Relaxed surfaces of LuHfCuS4 (P4122)

Miller indices refer to the conventional cell with roughly a = 7.4 Å, c = 10.5 Å. A slab's termination, or an adsorbate's site, needn't be the most stable one. Unless it was free, the lattice is the bulk crystal's, which may come from another functional.

A (110) slab (8 Cu, 8 Hf, 8 Lu and 32 S atoms), relaxed in r2SCAN with the first 28 atoms held:
56
Lattice="10.5192 0 0 0 10.5463 0 0 0 24.5266" pbc="T T F"
S 2.596 1.31 10.203
S 5.293 9.236 10.203
Lu 5.26 1.341 10.292
S 7.923 1.43 10.324
Hf 7.889 3.962 10.323
Hf 0 6.584 10.323
S 10.485 9.116 10.324
Lu 2.63 9.205 10.292
S 5.338 4.008 10.374
S 10.44 4.013 10.368
S 2.551 6.538 10.374
S 7.968 6.533 10.368
Cu 1.315 2.631 11.633
Cu 6.574 7.916 11.633
S 5.226 1.43 12.943
S 2.709 4.013 12.899
Hf 5.26 3.962 12.944
S 7.811 4.008 12.893
S 0.079 6.538 12.893
S 5.181 6.533 12.899
Hf 2.63 6.584 12.944
S 2.664 9.116 12.943
Lu 7.889 1.341 12.975
Lu 0 9.205 12.975
S 0.034 1.31 13.064
S 7.856 9.236 13.064
Cu 3.945 0 14.264
Cu 9.204 5.273 14.276
S 0.144 1.289 7.477
S 7.746 9.258 7.477
S 5.132 1.208 7.649
S 2.647 3.797 7.559
S 5.243 6.749 7.559
S 2.757 9.338 7.649
Hf 2.582 1.343 7.793
Lu 0.06 3.863 7.795
Lu 7.829 6.683 7.795
Hf 5.308 9.203 7.793
S 7.919 4.025 7.857
S 10.49 6.521 7.857
Cu 9.204 0 8.723
Cu 3.945 5.273 8.764
Hf 0.13 1.433 15.443
Lu 2.512 3.819 15.437
Lu 5.377 6.727 15.437
Hf 7.76 9.114 15.443
Cu 6.596 2.565 15.527
Cu 1.293 7.981 15.527
S 5.143 4.098 15.591
S 2.746 6.449 15.591
S 10.463 3.831 15.729
S 7.946 6.716 15.729
S 8.102 1.111 15.802
S 2.522 1.257 15.763
S 5.367 9.289 15.763
S 10.307 9.435 15.802

A (001) slab (8 Cu, 8 Hf, 8 Lu and 32 S atoms), relaxed in r2SCAN with the first 26 atoms held:
56
Lattice="7.4574 0 0 0 14.9147 0 0 0 25.7592" pbc="T T F"
S 0.085 1.938 11.531
S 3.725 5.514 11.486
S 0.085 9.395 11.531
S 3.725 12.971 11.486
Lu 1.897 0 11.565
S 3.725 1.943 11.643
Hf 1.875 3.729 11.565
S 0.085 5.52 11.599
Lu 1.897 7.457 11.565
S 3.725 9.401 11.643
Hf 1.875 11.186 11.565
S 0.085 12.977 11.599
Cu 5.597 5.597 12.88
Cu 5.597 13.055 12.88
S 1.943 3.725 14.116
S 1.943 11.182 14.116
S 1.938 0.085 14.228
S 5.52 0.085 14.161
Lu 0 1.897 14.194
Hf 3.729 1.875 14.194
S 1.938 7.542 14.228
S 5.52 7.542 14.161
Hf 3.729 9.332 14.194
Lu 0 9.354 14.194
S 5.514 3.725 14.273
S 5.514 11.182 14.273
S 5.499 3.738 8.637
S 5.469 11.293 8.689
S 1.939 7.158 8.768
S 5.525 14.877 8.848
S 5.494 7.314 8.9
S 1.936 11.358 8.944
S 1.941 14.715 8.895
S 1.941 3.802 9.049
Lu 7.35 5.488 9.037
Cu 2.121 9.253 8.965
Lu 7.351 13.073 9.032
Hf 3.873 5.482 9.089
Hf 3.869 13.132 9.087
Cu 5.516 9.369 9.998
Cu 5.594 1.927 10.102
Cu 1.92 5.616 15.672
Cu 1.924 12.957 15.734
Hf 5.581 3.979 16.666
Lu 5.546 7.459 16.731
S 3.772 9.398 16.704
Hf 5.58 11.22 16.675
Lu 5.553 14.697 16.718
S 3.923 1.936 16.817
Cu 1.804 2.064 16.774
S 7.375 5.554 16.872
S 7.277 9.395 16.882
S 7.365 12.923 16.89
S 7.154 1.939 16.972
S 3.78 5.525 17.08
S 3.792 12.895 17.117

A (210) slab (16 Cu, 16 Hf, 16 Lu and 64 S atoms), relaxed in r2SCAN:
112
Lattice="10.5192 0 0 0 16.6751 0 0 0 28.7249" pbc="T T F"
S 4.571 15.362 7.387
S 0.316 15.896 7.38
S 8.2 10.01 8.049
Hf 2.57 16.16 8.261
S 2.537 1.857 8.503
S 2.207 9.909 8.502
Lu 10.434 1.526 8.63
S 7.848 1.708 8.632
Hf 10.29 10.31 8.967
Cu 9.852 14.714 8.978
S 5.202 4.359 9.268
S 5.383 12.338 9.322
S 10.409 4.072 9.403
Lu 2.875 12.326 9.43
S 0.126 12.633 9.495
Lu 7.76 4.178 9.551
Cu 7.28 11.134 9.734
Lu 5.369 14.827 9.841
Cu 3.978 2.607 10.122
Cu 1.98 4.492 10.068
S 7.719 6.707 10.088
S 2.721 6.624 10.152
S 7.995 15.117 10.196
S 2.674 14.89 10.323
Hf 5.337 6.497 10.453
Hf 2.587 9.028 10.902
S 5.08 8.989 10.86
S 5.28 0.783 10.962
Hf 7.785 0.831 10.974
S 10.405 0.853 11.119
S 10.479 9.171 11.103
Cu 9.042 7.43 11.808
S 2.728 11.446 11.835
S 7.918 3.233 11.943
S 2.53 3.261 11.926
Hf 10.483 3.31 11.877
S 7.947 11.653 11.923
Cu 1.282 15.831 11.908
Lu 0.125 11.733 12.073
S 5.223 14.247 12.587
S 10.387 5.699 12.699
Lu 2.524 5.83 12.746
Lu 7.871 14.195 12.703
S 5.219 5.846 12.777
S 0.004 14.192 12.921
S 2.508 8.375 13.362
Hf 5.184 16.601 13.371
S 2.652 0.087 13.523
S 7.75 0.08 13.451
S 7.826 8.447 13.528
Lu 5.161 8.457 13.477
Cu 3.915 12.552 13.528
Cu 6.552 4.123 13.597
S 5.124 2.423 14.188
S 0.041 2.423 14.279
Hf 7.857 10.854 14.271
S 5.3 10.917 14.446
Hf 2.597 2.486 14.454
S 10.384 10.917 14.537
Cu 1.292 9.218 15.128
Cu 9.174 0.788 15.197
S 2.567 4.893 15.197
Lu 10.421 4.883 15.248
S 7.912 13.253 15.202
S 2.49 13.26 15.274
S 7.767 4.965 15.363
Hf 10.444 13.414 15.354
S 5.263 15.824 15.804
S 10.478 7.494 15.948
Lu 7.784 7.51 15.979
S 5.127 7.641 16.026
Lu 2.612 15.82 16.022
S 10.483 15.768 16.138
Lu 5.384 1.607 16.652
S 2.687 1.687 16.802
Hf 5.224 10.03 16.848
S 2.658 10.107 16.782
S 7.789 10.079 16.798
Cu 6.542 14.184 16.817
S 7.987 1.894 16.89
Cu 3.783 5.91 16.917
S 5.219 4.169 17.622
S 5.145 12.487 17.606
Hf 7.846 4.312 17.823
Hf 2.525 12.509 17.751
S 0.02 12.557 17.763
S 10.34 4.351 17.865
Hf 0.078 6.843 18.272
S 7.933 15.125 18.402
S 2.735 14.898 18.529
S 2.459 6.633 18.637
S 7.981 6.716 18.573
Cu 9.238 10.733 18.603
Cu 7.239 8.848 18.657
Lu 0.11 15.188 18.884
Cu 2.02 2.206 18.991
S 5.385 0.707 19.23
Lu 2.501 9.162 19.174
Lu 8.135 1.014 19.295
S 5.15 9.268 19.322
S 0.123 1.002 19.403
S 10.461 8.981 19.457
Cu 4.592 15.301 19.747
Hf 5.031 3.03 19.758
S 2.588 11.632 20.093
Lu 5.174 11.814 20.095
S 7.467 3.431 20.223
S 7.797 11.483 20.221
Hf 7.83 13.856 20.464
S 2.941 3.33 20.676
S 5.576 14.12 21.345
S 9.831 14.654 21.338
